Relaxed structures from a DFT study of Zr(NMe2)4 adsorbed on amorphous SiO2 with 4.1 OH per nm²

They can include metastable forms and reference structures, such as a clean host or a free molecule. Learned potentials proposed many of the starting structures, and made any amorphous part.

A slab (C8H36N4O60Si29Zr), relaxed in r2SCAN+rVV10 with the first 34 atoms held:
138
Lattice="12.0481 0 0 -0.1842 12.0409 0 0 0 35" pbc="T T F"
H 6.495 8.504 5
H 1.397 2.37 5.221
H 5.891 4.253 5.189
H 11.44 11.547 5.236
O 0.269 11.591 5.618
O 0.771 2.226 5.933
O 8.161 3.645 6.092
H 10.633 4.226 6.212
Si 6.606 3.958 6.436
Si 6.571 8.685 6.449
Si 0.771 0.764 6.654
O 7.192 10.182 6.744
H 2.94 4.14 6.884
Si 9.444 3.98 7.027
O 5.941 2.668 7.147
O 7.549 7.546 7.092
O 5.076 8.57 7.086
O 2.237 0.405 7.21
O 6.488 5.182 7.481
O 9.145 0.083 7.704
O 11.695 0.874 7.784
O 9.067 5.368 7.81
O 3.884 10.753 7.875
O 9.703 2.679 7.951
Si 7.654 6.183 7.968
Si 7.948 10.878 8
Si 3.326 0.06 8.346
Si 10.2 1.178 8.301
Si 4.285 9.267 8.312
O 8.806 9.659 8.647
O 2.967 8.441 8.835
O 6.863 11.426 9.101
O 5.329 9.28 9.562
O 2.308 11.819 9.685
Si 3.021 4.296 8.333
O 3.026 5.891 8.478
O 4.472 1.163 8.663
Si 5.371 2.511 8.668
O 4.387 3.741 8.993
O 1.807 3.599 9.155
O 7.299 6.416 9.528
Si 2.853 7.025 9.584
O 6.543 2.62 9.799
O 10.362 1.094 9.899
Si 9.199 9.458 10.209
O 1.415 6.788 10.298
O 10.689 9.978 10.474
O 11.734 3.283 10.561
O 4.128 7.047 10.602
Si 1.3 3.319 10.67
O 9.008 7.936 10.683
Si 7.119 11.471 10.722
O 9.06 3.164 10.805
Si 10.472 2.346 10.93
Si 7.656 7.081 10.95
Si 4.969 8.416 10.919
O 7.981 0.849 11.022
Si 7.622 2.417 10.998
Si 1.998 0.292 11.126
O 8.184 10.336 11.097
O 1.95 1.923 11.218
O 0.328 11.781 11.333
O 6.416 8.005 11.483
O 1.718 4.57 11.65
Si 1.188 6.114 11.763
Si 11.442 10.555 11.776
O 5.915 11.32 11.802
O 4 9.279 11.883
O 7.914 6.032 12.145
O 0.274 9.3 12.297
O 2.741 11.644 12.264
O 10.778 1.781 12.402
O 11.733 6.129 12.364
O 7.11 2.737 12.501
O 1.985 7.163 12.739
O 10.43 11.191 12.881
H 5.746 5.352 12.97
Si 3.364 10.314 12.955
H 4.28 4.368 13.121
Si 1.171 8.454 13.349
Si 10.336 0.652 13.478
H 4.234 6.086 13.549
Si 5.975 11.291 13.463
C 4.853 5.188 13.567
O 9.693 7.233 13.616
Si 8.227 6.502 13.69
O 8.803 0.986 13.809
Si 11.162 6.616 13.833
Si 7.447 1.874 13.867
H 7.088 9.359 13.939
O 2.269 9.52 13.871
O 6.294 0.752 14.038
O 4.52 10.781 13.959
O 7.124 10.333 14.06
O 7.123 7.533 14.289
O 0.129 7.784 14.4
O 8.199 5.329 14.781
H 4.574 8.07 14.825
H 12.026 0.414 14.925
O 11.161 0.822 14.863
H 5.865 4.067 14.93
O 11.117 5.396 14.892
H 7.831 3.805 14.963
N 5.227 4.867 14.963
H 10.215 5.061 15.038
O 7.425 2.894 15.105
H 3.536 3.601 15.198
H 9.269 8.694 15.435
H 3.091 7.527 15.631
C 4.035 4.43 15.711
H 3.335 5.259 15.799
C 4.06 8.027 15.792
Zr 6.612 6.519 16.05
H 3.845 9.062 16.087
H 7.205 9.226 16.325
C 9.145 8.722 16.514
H 4.321 4.101 16.709
N 4.866 7.338 16.783
N 7.723 8.526 16.855
H 9.509 9.684 16.888
H 9.74 7.926 16.965
H 9.5 5.637 17.096
H 9.014 3.998 17.544
N 7.464 5.429 17.557
C 8.848 5.064 17.755
H 3.25 6.701 17.998
C 4.177 7.294 18.052
H 6.716 3.617 18.34
H 5.546 4.941 18.285
C 7.493 8.771 18.286
H 3.885 8.304 18.378
C 6.598 4.703 18.464
H 6.427 8.72 18.496
H 7.878 9.75 18.59
H 9.164 5.248 18.792
H 4.809 6.866 18.832
H 8 7.996 18.862
H 6.811 4.946 19.516
